Relaxed structures: P63/mmc MoTe2(0001) on R-3 BaSnF6(11-20)

8 cells of MoTe2(0001) on 3 of BaSnF6(11-20), with [11-20] along [0001]; the film is strained by +3.2% and +3.2% in the plane and −1.9% along its normal. The learned potential PET-MAD placed the film on the substrate, for up to three pairs of terminations. DFT then relaxed up to 6 Å on each side of the interface, with the rest of the substrate held and the rest of the film rigid, and the same atoms of each slab alone.

The interface (15 Ba, 90 F, 32 Mo, 15 Sn and 64 Te atoms), relaxed in r2SCAN+rVV10:
216
Lattice="3.6585 6.3382 0 -10.9806 6.3382 0 0 0 60.48" pbc="T T F"
F 0.851 2.129 7.929
F -5.25 8.467 7.929
F -0.37 8.467 7.929
F -6.449 3.863 8.237
F -1.569 3.863 8.237
F -7.67 10.201 8.237
F -3.837 4.99 8.915
F 1.042 4.99 8.915
F -5.059 11.329 8.915
Sn -3.077 3.184 9.279
Sn 1.802 3.184 9.279
Sn -4.299 9.522 9.279
Ba -6.084 6.325 9.501
Ba -1.204 6.325 9.501
Ba -7.305 12.664 9.501
F -2.262 1.412 9.717
F -8.363 7.75 9.717
F -3.484 7.75 9.717
F -4.569 2.666 10.488
F 0.311 2.666 10.488
F -5.79 9.004 10.488
F -2.153 4.037 10.839
F -8.254 10.375 10.839
F -3.374 10.375 10.839
F -9.478 5.479 11.599
F -4.598 5.479 11.599
F 0.281 5.479 11.599
F -0.87 0.502 12.02
F -6.971 6.84 12.02
F -2.091 6.84 12.02
F -9.217 8.132 12.67
F -4.337 8.132 12.67
F 0.543 8.132 12.67
Ba -0.621 3.169 13.035
Ba -6.721 9.507 13.035
Ba -1.842 9.507 13.035
Sn -8.54 6.334 13.116
Sn -3.66 6.334 13.116
Sn 1.22 6.334 13.116
F -2.982 4.525 13.516
F 1.898 4.525 13.516
F -4.203 10.863 13.516
F -5.235 5.825 14.187
F -0.356 5.825 14.187
F -6.456 12.163 14.187
F -1.488 0.873 14.602
F -7.589 7.211 14.602
F -2.71 7.211 14.602
F 0.878 2.297 15.258
F -5.223 8.635 15.258
F -0.343 8.635 15.258
F -6.356 3.682 15.674
F -1.476 3.682 15.674
F -7.577 10.02 15.674
F -8.609 4.983 16.345
F -3.729 4.983 16.345
F 1.15 4.983 16.345
Ba 0 0 16.76
Sn -3.05 3.169 16.76
Sn 1.829 3.169 16.76
Ba -6.101 6.338 16.76
Ba -1.221 6.338 16.76
Sn -4.272 9.507 16.76
F -8.472 7.694 17.176
F -3.593 7.694 17.176
F 1.287 7.694 17.176
F 0.255 2.656 17.847
F -5.846 8.994 17.847
F -0.966 8.994 17.847
F -6.979 4.042 18.262
F -2.099 4.042 18.262
F -8.2 10.38 18.262
F -4.613 5.466 18.918
F 0.267 5.466 18.918
F -5.834 11.804 18.918
F -0.866 0.513 19.334
F -6.967 6.851 19.334
F -2.087 6.851 19.334
F -3.119 1.814 20.005
F -9.22 8.152 20.005
F -4.34 8.152 20.005
Sn -8.543 6.344 20.405
Sn -3.661 6.344 20.403
Sn 1.216 6.342 20.402
Ba -5.482 3.173 20.455
Ba -0.607 3.17 20.455
Ba -6.702 9.508 20.453
F -7.863 4.546 20.835
F -2.985 4.545 20.837
F 1.896 4.545 20.841
F -5.225 5.845 21.501
F -0.349 5.838 21.499
F -6.454 12.17 21.494
F -7.595 7.194 21.917
F -2.719 7.194 21.918
F 2.152 7.187 21.923
F -3.964 2.301 22.641
F 0.93 2.259 22.584
F -5.156 8.648 22.627
F -6.388 3.703 22.984
F -1.537 3.66 22.992
F -7.643 9.985 22.996
F -5.063 11.277 23.74
F -3.816 4.944 23.782
F 1.04 4.906 23.759
Ba -1.24 6.346 24.025
Ba 3.604 6.296 24.016
Ba -6.099 6.378 24.018
Sn -9.166 9.446 24.149
Sn -3.035 3.149 24.187
Sn -4.229 9.519 24.164
F -8.407 7.66 24.577
F -3.482 7.719 24.567
F 1.33 7.665 24.577
F 0.244 2.446 25.113
F -5.745 8.866 25.21
F -0.916 8.871 25.225
F -2.05 4.179 25.534
F -6.949 4.259 25.512
F -8.226 10.44 25.548
Te -2.995 2.713 28.311
Te 0.665 2.74 28.321
Te -8.514 5.895 28.291
Te -4.842 5.888 28.278
Te -1.16 5.903 28.303
Te 2.488 5.914 28.316
Te -3.015 9.039 28.293
Te -6.688 9.068 28.305
Mo -4.843 3.772 30.036
Mo -6.673 6.947 30.041
Mo -3.011 6.941 30.045
Mo -4.841 10.112 30.043
Mo -1.174 3.788 30.057
Mo -10.322 6.962 30.067
Mo 0.657 6.958 30.071
Mo -8.493 10.132 30.069
Te -3.013 2.737 31.811
Te 0.656 2.736 31.821
Te -8.49 5.886 31.803
Te -4.844 5.885 31.792
Te -1.183 5.899 31.812
Te 2.49 5.905 31.825
Te -6.662 9.055 31.806
Te -3.011 9.055 31.796
Te -4.831 3.768 35.283
Te -1.171 3.768 35.283
Te -10.321 6.937 35.283
Te -6.661 6.937 35.283
Te -3.002 6.937 35.283
Te 0.658 6.937 35.283
Te -8.492 10.106 35.283
Te -4.832 10.106 35.283
Mo -3.001 2.711 37.046
Mo 0.659 2.711 37.046
Mo -8.491 5.88 37.046
Mo -4.831 5.88 37.046
Mo -1.172 5.88 37.046
Mo 2.488 5.88 37.046
Mo -6.662 9.049 37.046
Mo -3.002 9.049 37.046
Te -4.831 3.767 38.808
Te -1.172 3.767 38.808
Te -10.322 6.936 38.808
Te -6.662 6.936 38.808
Te -3.002 6.936 38.808
Te 0.658 6.936 38.808
Te -8.492 10.105 38.808
Te -4.833 10.105 38.808
Te -3.001 2.717 42.27
Te 0.659 2.717 42.27
Te -8.491 5.886 42.27
Te -4.831 5.886 42.27
Te -1.171 5.887 42.27
Te 2.489 5.886 42.27
Te -6.662 9.056 42.27
Te -3.002 9.056 42.27
Mo -4.831 3.773 44.033
Mo -1.171 3.773 44.033
Mo -10.321 6.942 44.033
Mo -6.661 6.942 44.033
Mo -3.002 6.942 44.033
Mo 0.658 6.942 44.033
Mo -8.492 10.112 44.033
Mo -4.832 10.112 44.033
Te -3.002 2.716 45.795
Te 0.658 2.716 45.795
Te -8.492 5.885 45.795
Te -4.832 5.885 45.795
Te -1.172 5.885 45.795
Te 2.487 5.885 45.795
Te -6.663 9.054 45.795
Te -3.003 9.054 45.795
Te -4.827 3.77 49.161
Te -1.167 3.77 49.161
Te -10.317 6.939 49.161
Te -6.658 6.939 49.161
Te -2.998 6.939 49.161
Te 0.662 6.939 49.161
Te -8.488 10.108 49.161
Te -4.828 10.108 49.161
Mo -2.995 2.713 50.919
Mo 0.664 2.713 50.919
Mo -8.486 5.883 50.919
Mo -4.826 5.883 50.919
Mo -1.166 5.883 50.919
Mo 2.494 5.883 50.919
Mo -6.657 9.052 50.919
Mo -2.997 9.052 50.919
Te -4.828 3.77 52.675
Te -1.168 3.77 52.675
Te -10.318 6.939 52.675
Te -6.658 6.939 52.675
Te -2.998 6.939 52.675
Te 0.661 6.939 52.675
Te -8.489 10.108 52.675
Te -4.829 10.108 52.675

The strained slab of P63/mmc MoTe2(0001) alone (32 Mo and 64 Te atoms), relaxed in r2SCAN+rVV10:
96
Lattice="3.6585 6.3382 0 -10.9806 6.3382 0 0 0 38.4" pbc="T T F"
Te -3.001 2.675 7.035
Te 0.658 2.675 7.035
Te -8.492 5.844 7.035
Te -4.832 5.844 7.035
Te -1.172 5.844 7.035
Te 2.488 5.844 7.035
Te -6.662 9.013 7.035
Te -3.003 9.013 7.035
Mo -4.831 3.732 8.786
Mo -1.172 3.732 8.786
Mo -10.322 6.901 8.786
Mo -6.662 6.901 8.786
Mo -3.002 6.901 8.786
Mo 0.658 6.901 8.786
Mo -8.492 10.07 8.786
Mo -4.833 10.07 8.786
Te -3.001 2.675 10.539
Te 0.659 2.675 10.539
Te -8.491 5.844 10.538
Te -4.831 5.844 10.538
Te -1.172 5.844 10.539
Te 2.488 5.844 10.539
Te -6.662 9.013 10.539
Te -3.002 9.013 10.539
Te -4.829 3.732 13.944
Te -1.169 3.732 13.944
Te -10.319 6.901 13.944
Te -6.659 6.901 13.944
Te -3 6.901 13.944
Te 0.66 6.901 13.944
Te -8.49 10.07 13.944
Te -4.83 10.07 13.944
Mo -2.999 2.675 15.707
Mo 0.661 2.675 15.707
Mo -8.489 5.844 15.707
Mo -4.829 5.844 15.707
Mo -1.169 5.844 15.707
Mo 2.49 5.844 15.707
Mo -6.66 9.013 15.707
Mo -3 9.013 15.707
Te -4.829 3.731 17.469
Te -1.169 3.731 17.469
Te -10.319 6.9 17.469
Te -6.66 6.9 17.469
Te -3 6.9 17.469
Te 0.66 6.9 17.469
Te -8.49 10.069 17.469
Te -4.83 10.069 17.469
Te -2.998 2.681 20.931
Te 0.661 2.681 20.931
Te -8.489 5.85 20.931
Te -4.829 5.85 20.931
Te -1.169 5.85 20.931
Te 2.491 5.85 20.931
Te -6.66 9.019 20.931
Te -3 9.019 20.931
Mo -4.829 3.737 22.694
Mo -1.169 3.737 22.694
Mo -10.319 6.906 22.694
Mo -6.659 6.906 22.694
Mo -3 6.906 22.694
Mo 0.66 6.906 22.694
Mo -8.49 10.075 22.694
Mo -4.83 10.075 22.694
Te -2.999 2.68 24.456
Te 0.66 2.68 24.456
Te -8.49 5.849 24.456
Te -4.83 5.849 24.456
Te -1.17 5.849 24.456
Te 2.49 5.849 24.456
Te -6.661 9.018 24.456
Te -3.001 9.018 24.456
Te -4.825 3.734 27.822
Te -1.165 3.734 27.822
Te -10.315 6.903 27.822
Te -6.655 6.903 27.822
Te -2.996 6.903 27.822
Te 0.664 6.903 27.822
Te -8.486 10.072 27.822
Te -4.826 10.072 27.822
Mo -2.993 2.677 29.58
Mo 0.666 2.677 29.58
Mo -8.484 5.846 29.58
Mo -4.824 5.846 29.58
Mo -1.164 5.846 29.58
Mo 2.496 5.846 29.58
Mo -6.654 9.015 29.58
Mo -2.995 9.015 29.58
Te -4.826 3.734 31.336
Te -1.166 3.734 31.336
Te -10.316 6.903 31.336
Te -6.656 6.903 31.336
Te -2.996 6.903 31.336
Te 0.663 6.903 31.336
Te -8.487 10.072 31.336
Te -4.827 10.072 31.336
